Relaxed surfaces of C2CdBr2 (P-3m1)

Miller indices refer to the conventional cell with roughly a = 4.2 Å, c = 22.0 Å. A slab's termination, or an adsorbate's site, needn't be the most stable one. Unless it was free, the lattice is the bulk crystal's, which may come from another functional.

A (0001) slab (6 Br, 6 C and 3 Cd atoms), relaxed in r2SCAN+rVV10 with the first 5 atoms held:
15
Lattice="4.2012 0 0 -2.1006 3.6383 0 0 0 32.617" pbc="T T F"
Br 0 2.426 13.145
Cd 0 0 14.603
Br 2.101 1.213 16.061
Br 0 2.426 19.1
Cd 0 0 20.554
Br 0 2.426 7.19
Cd 0 0 8.652
Br 2.101 1.213 10.106
Br 2.101 1.213 22.016
C 1.4 0 25.427
C 2.801 0 25.427
C -0.7 1.213 25.427
C 0.7 1.213 25.427
C -1.401 2.426 25.427
C 1.401 2.426 25.427

A (0001) slab (6 Br, 6 C and 3 Cd atoms), relaxed in r2SCAN+rVV10 with the first 9 atoms held:
15
Lattice="4.2012 0 0 -2.1006 3.6383 0 0 0 32.9893" pbc="T T F"
Br 0 2.426 13.145
Cd 0 0 14.599
Br 2.101 1.213 16.061
C 1.4 0 19.472
C 2.801 0 19.472
C -0.7 1.213 19.472
C 0.7 1.213 19.472
C -1.401 2.426 19.472
C 1.401 2.426 19.472
Br 0 2.426 7.171
Cd 0 0 8.635
Br 2.101 1.213 10.096
Br 0 2.426 22.888
Cd 0 0 24.346
Br 2.101 1.213 25.813
